Relaxed surfaces of GaLi7Nb8O16 (P-3m1)

Miller indices refer to the conventional cell with roughly a = 5.8 Å, c = 10.9 Å. A slab's termination, or an adsorbate's site, needn't be the most stable one. Unless it was free, the lattice is the bulk crystal's, which may come from another functional.

A (01-12) slab (3 Ga, 21 Li, 24 Nb and 48 O atoms), relaxed in r2SCAN:
96
Lattice="5.8432 0 0 0 14.825 0 0 0 25.8731" pbc="T T F"
Li 1.508 1.035 7.543
Li 4.437 9.332 7.689
O 0.062 14.453 7.756
O 2.918 14.59 7.775
O 1.409 11.345 7.883
O 4.373 11.282 7.961
Ga 2.834 3.614 8.106
Nb 1.546 13.105 8.306
Nb 4.329 13.135 8.284
Nb 2.95 6.598 8.723
Nb 5.825 6.558 8.669
O 1.511 4.999 8.833
O 4.341 4.994 8.876
O 5.806 8.623 8.964
O 2.974 8.656 8.978
Li 2.812 10.662 9.069
Li 0.046 10.776 9.177
Li 5.672 3.384 9.352
O 1.429 1.732 9.527
O 4.426 1.758 9.618
O 0.001 12.901 9.758
O 2.942 12.944 9.811
Nb 0.002 0.219 9.93
Nb 2.943 0.275 9.946
Nb 1.469 8.324 10.463
Nb 4.388 8.313 10.508
O 0.012 6.72 10.674
O 2.924 6.765 10.779
O 1.457 10.435 10.791
O 4.405 10.418 10.823
Li 1.528 4.989 10.961
Li 4.303 5.023 11.038
Li 1.457 12.536 11.201
Li 4.402 12.51 11.174
O 0.005 3.582 11.379
O 2.925 3.564 11.443
O 1.467 14.738 11.455
O 4.397 14.736 11.466
Nb 1.467 2.025 11.688
Nb 4.389 2.021 11.708
Nb 0.009 10.063 12.334
Nb 2.924 10.097 12.306
O 1.527 8.564 12.616
O 4.324 8.571 12.643
O 0.012 12.168 12.654
O 2.922 12.189 12.653
Ga 0.054 6.909 12.937
Li 2.947 6.909 12.937
Li 0.007 14.322 12.937
Li 2.93 14.322 12.937
O 2.922 1.629 13.22
O 0.012 1.651 13.219
O 4.324 5.247 13.231
O 1.527 5.254 13.257
Nb 0.009 3.755 13.539
Nb 2.924 3.722 13.567
Nb 1.467 11.794 14.185
Nb 4.389 11.798 14.165
O 2.925 10.254 14.43
O 1.467 13.906 14.418
O 4.397 13.908 14.407
O 0.005 10.236 14.494
Li 1.457 1.282 14.673
Li 4.402 1.308 14.699
Li 4.303 8.795 14.835
Li 1.528 8.829 14.912
O 1.457 3.383 15.082
O 4.405 3.401 15.051
O 2.924 7.054 15.094
O 0.012 7.099 15.199
Nb 1.469 5.494 15.41
Nb 4.388 5.506 15.365
Nb 2.943 13.544 15.927
Nb 0.002 13.599 15.943
O 0.001 0.917 16.115
O 2.942 0.874 16.062
O 1.429 12.086 16.346
O 4.426 12.061 16.255
Li 5.672 10.434 16.521
Li 0.046 3.043 16.696
Li 2.812 3.156 16.804
O 2.974 5.162 16.895
O 5.806 5.196 16.909
O 1.511 8.819 17.04
O 4.341 8.824 16.997
Nb 2.95 7.221 17.151
Nb 5.825 7.26 17.204
Nb 1.546 0.713 17.567
Nb 4.329 0.683 17.59
Ga 2.834 10.205 17.767
O 4.373 2.536 17.912
O 1.409 2.473 17.99
O 2.918 14.053 18.098
O 0.062 14.19 18.117
Li 4.437 4.486 18.184
Li 1.508 12.783 18.33

A (0001) slab (1 Ga, 7 Li, 8 Nb and 16 O atoms), relaxed in r2SCAN with the first 12 atoms held:
32
Lattice="5.8432 0 0 -2.9216 5.0603 0 0 0 25.6129" pbc="T T F"
O 1.523 0.879 11.298
O 4.32 0.879 11.298
O 2.922 3.302 11.298
O 0 3.374 11.37
Ga 0 0 12.806
Li 2.922 0 12.806
Li -1.461 2.53 12.806
Li 1.461 2.53 12.806
O 2.922 1.687 14.243
O 0 1.758 14.315
O -1.399 4.181 14.315
O 1.399 4.181 14.315
Li 1.453 2.508 7.775
Li 4.39 2.508 7.775
O 2.922 3.338 8.636
O 1.447 0.877 8.711
O 4.396 0.877 8.711
O 0 3.333 8.659
Nb 0 1.688 10.029
Nb 2.922 1.678 9.974
Nb -1.456 4.224 9.982
Nb 1.456 4.224 9.982
Nb 1.467 0.856 15.583
Nb 4.376 0.856 15.583
Nb 2.922 3.358 15.629
Nb 0 3.363 15.683
O 0 1.639 16.897
O 2.922 1.656 16.879
O -1.466 4.27 16.972
O 1.466 4.27 16.972
Li 0 0.027 17.831
Li 2.922 0.048 17.834

A (10-13) slab (4 Ga, 28 Li, 32 Nb and 64 O atoms), relaxed in r2SCAN with the first 60 atoms held:
128
Lattice="5.8432 0 0 2.9216 18.6498 0 0 0 28.9391" pbc="T T F"
O 5.843 12.619 11.72
O 2.922 12.719 11.737
Nb 2.922 14.814 11.892
Nb 5.843 14.778 11.854
O 2.922 2.528 12.098
O 5.843 2.526 12.077
O 4.391 16.25 12.444
O 7.295 16.25 12.444
Nb 1.467 3.977 12.683
Nb 4.376 3.977 12.683
O 1.523 6.132 12.731
O 4.32 6.132 12.731
Li 1.461 8.352 13
Li 4.382 8.352 13
Li 2.922 17.677 13
Li 5.843 17.677 13
O 4.444 10.572 13.269
O 7.242 10.572 13.269
Nb 4.389 12.727 13.317
Nb 7.298 12.727 13.317
O 1.47 0.454 13.556
O 4.373 0.454 13.556
O 2.922 14.178 13.923
O 5.843 14.176 13.902
Nb 2.922 1.926 14.146
Nb 5.843 1.89 14.108
O 5.843 3.985 14.263
O 2.922 4.085 14.28
Li 2.922 6.292 14.47
Ga 5.843 6.292 14.47
Li 4.382 15.617 14.47
Li 7.304 15.617 14.47
O 2.922 8.5 14.659
O 5.843 8.6 14.676
Nb 2.922 10.658 14.793
Nb 5.843 10.695 14.832
O 2.922 17.058 15.037
O 5.843 17.056 15.017
O 4.373 12.131 15.383
O 7.313 12.131 15.383
Nb 4.376 18.508 15.622
Nb 7.31 18.508 15.622
O 1.399 2.013 15.67
O 4.444 2.013 15.67
Li 1.461 4.233 15.939
Li 4.382 4.233 15.939
Li 2.922 13.558 15.939
Li 5.843 13.558 15.939
O 1.523 6.453 16.208
O 4.32 6.453 16.208
Nb 1.467 8.608 16.256
Nb 4.376 8.608 16.256
O 4.373 14.984 16.495
O 7.313 14.984 16.495
O 2.922 10.057 16.841
O 5.843 10.059 16.862
Nb 5.843 16.42 17.047
Nb 2.922 16.457 17.086
O 5.843 18.516 17.203
O 2.922 18.616 17.22
Ga 2.922 0.373 5.707
O 1.495 0.337 7.382
O 4.348 0.337 7.382
Nb 1.494 2.361 7.614
Nb 4.35 2.361 7.614
O 5.843 3.825 8.016
O 2.922 3.809 8.11
Li 1.441 5.114 8.615
Li 4.402 5.114 8.615
Nb 5.843 0.233 8.905
Li 2.922 14.934 8.913
O 2.922 16.778 8.881
O 5.843 16.84 8.917
Nb 2.922 0.235 8.956
O 2.922 6.744 9.177
O 5.843 6.717 9.197
O 1.454 1.718 9.545
O 4.389 1.718 9.545
Ga 2.922 10.342 9.593
Nb 1.433 8.102 9.832
Nb 4.41 8.102 9.832
Li 5.843 3.141 10.094
Li 2.922 3.16 10.11
O 4.337 14.68 10.31
O 7.349 14.68 10.31
Li 4.352 12.665 10.438
Li 7.335 12.665 10.438
Nb 4.389 16.844 10.39
Nb 7.297 16.844 10.39
O 1.453 4.608 10.63
O 4.39 4.608 10.63
O 2.922 18.301 10.972
O 5.843 18.306 10.997
Nb 5.843 6.048 11.229
Nb 2.922 6.055 11.186
O 2.922 8.152 11.392
O 5.843 8.227 11.399
Li 1.454 1.037 11.544
Li 4.389 1.037 11.544
Li 5.843 10.439 11.825
Li 5.843 2.389 16.981
O 5.843 4.433 17.47
O 2.922 4.525 17.501
Li 4.382 11.579 17.47
Li 7.305 11.579 17.47
Nb 5.843 6.332 17.664
Nb 2.922 6.589 17.688
O 5.843 12.949 17.98
O 2.922 12.953 17.985
O 1.454 7.836 18.343
O 4.389 7.836 18.343
Ga 2.922 2.967 18.399
Li 4.419 18.382 18.492
Li 7.267 18.382 18.492
Nb 4.382 14.404 18.561
Nb 7.305 14.404 18.561
O 4.392 16.519 18.57
O 7.295 16.519 18.57
Li 5.843 9.626 18.856
Li 2.922 9.686 18.857
O 4.38 10.942 19.337
O 7.306 10.942 19.337
O 2.922 14.324 20.025
O 5.843 14.319 20.022
Nb 2.922 12.28 20.134
Nb 5.843 12.274 20.124
O 4.385 12.32 21.391
O 7.302 12.32 21.391

A (10-10) slab (3 Ga, 21 Li, 24 Nb and 48 O atoms), relaxed in r2SCAN with the first 52 atoms held:
96
Lattice="5.8432 0 0 0 10.8329 0 0 0 30.8081" pbc="T T F"
Li 1.461 0 11.614
Li 4.382 0 11.614
Li 1.461 5.416 11.614
Li 4.382 5.416 11.614
O 0 1.508 12.386
O 2.922 1.436 12.458
O 0 4.135 12.468
O 2.922 4.117 12.458
Nb 0 8.034 12.45
Nb 2.922 7.981 12.458
Nb 1.467 2.799 13.297
Nb 4.376 2.799 13.297
O 1.452 6.698 13.306
O 4.391 6.698 13.306
O 1.523 9.325 13.265
O 4.32 9.325 13.265
Ga 0 0 14.145
Li 2.922 0 14.145
Li 0 5.416 14.145
Li 2.922 5.416 14.145
O 1.523 1.508 15.024
O 4.32 1.508 15.024
O 1.452 4.135 14.983
O 4.391 4.135 14.983
Nb 1.467 8.034 14.992
Nb 4.376 8.034 14.992
Nb 0 2.799 15.839
Nb 2.922 2.852 15.831
O 0 6.698 15.821
O 2.922 6.715 15.831
O 2.922 9.397 15.831
O 0 9.325 15.903
Li 1.461 0 16.675
Li 4.382 0 16.675
Li 1.461 5.416 16.675
Li 4.382 5.416 16.675
O 2.922 1.508 17.446
O 0 1.436 17.518
O 0 4.117 17.518
O 2.922 4.135 17.528
Nb 0 7.981 17.518
Nb 2.922 8.034 17.511
O 1.399 9.325 18.326
O 4.444 9.325 18.326
Nb 1.454 2.799 18.358
Nb 4.389 2.799 18.358
O 1.47 6.698 18.367
O 4.373 6.698 18.367
Li 0 0 19.205
Ga 2.922 0 19.205
Li 0 5.416 19.205
Li 2.922 5.416 19.205
Nb 0 8.093 7.542
Nb 2.922 8.113 7.556
O 1.462 6.763 8.288
O 4.381 6.763 8.288
O 1.428 9.427 8.304
O 4.415 9.427 8.304
Ga 2.922 0.794 8.403
Li 0 5.415 9.241
Li 2.922 5.394 9.242
Li 0 10.767 9.261
O 1.474 1.439 10.011
O 4.369 1.439 10.011
O 1.468 4.101 10.024
O 4.375 4.101 10.024
Nb 1.464 8.091 9.958
Nb 4.379 8.091 9.958
Nb 0 2.798 10.737
Nb 2.922 2.787 10.779
O 2.922 6.731 10.765
O 0 6.755 10.772
O 2.922 9.345 10.85
O 0 9.418 10.822
O 1.462 4.117 20.04
O 4.381 4.117 20.04
O 1.42 1.507 20.067
O 4.424 1.507 20.067
Nb 1.451 8.058 20.068
Nb 4.392 8.058 20.068
O 2.922 6.734 20.796
O 0 6.757 20.814
O 0 9.444 20.767
Nb 0 2.818 20.893
Nb 2.922 2.797 20.885
O 2.922 9.367 20.853
Li 1.4 0.008 21.636
Li 4.444 0.008 21.636
Li 1.478 5.485 21.575
Li 4.365 5.485 21.575
O 0 1.418 22.523
O 2.922 1.422 22.521
O 0 4.113 22.57
O 2.922 4.105 22.556
Nb 1.461 2.759 23.294
Nb 4.382 2.759 23.294
